Relaxed structures from a DFT study of the gas-phase addition Ta((CH3)3CN)(N(CH3)2)3 + H2O → Ta((CH3)3CNH)(N(CH3)2)3(OH)

They can include metastable forms and fragments. Learned potentials proposed many of the starting structures.

A free molecule (10 C, 29 H, 4 N, 1 O and 1 Ta atoms, singlet), relaxed in ωB97X-D3(BJ):
45
pbc="F F F"
Ta 0.556 0.094 -0.249
C -1.144 -2.948 1.275
H -0.07 -3.059 1.069
H -1.435 -3.692 2.035
H -1.707 -3.158 0.351
C -1.441 -1.522 1.761
C -0.665 -1.233 3.054
H 0.414 -1.34 2.88
H -0.962 -1.932 3.853
H -0.87 -0.206 3.397
C -2.944 -1.385 2.037
H -3.184 -0.368 2.39
H -3.529 -1.583 1.122
H -3.27 -2.099 2.809
N -1.084 -0.541 0.717
H -1.906 -0.043 0.405
C 0.937 -2.121 -2.247
H 0.472 -2.621 -1.385
H 1.91 -2.615 -2.439
H 0.292 -2.291 -3.131
N 1.109 -0.705 -1.982
C 1.713 0.016 -3.083
H 1.122 -0.087 -4.013
H 2.734 -0.357 -3.295
H 1.783 1.088 -2.851
C 2.035 1.597 1.917
H 1.7 0.683 2.425
H 1.589 2.466 2.438
H 3.134 1.667 2.029
N 1.652 1.573 0.515
C 2.089 2.761 -0.192
H 3.193 2.838 -0.2
H 1.697 3.682 0.283
H 1.735 2.746 -1.232
C -1.146 2.617 -0.574
H -2.223 2.5 -0.335
H -1.052 3.518 -1.212
H -0.616 2.805 0.37
N -0.622 1.434 -1.236
C -1.338 1.2 -2.475
H -1.229 2.051 -3.176
H -2.424 1.069 -2.295
H -0.971 0.291 -2.969
O 1.52 -1.295 0.799
H 2.447 -1.494 0.643
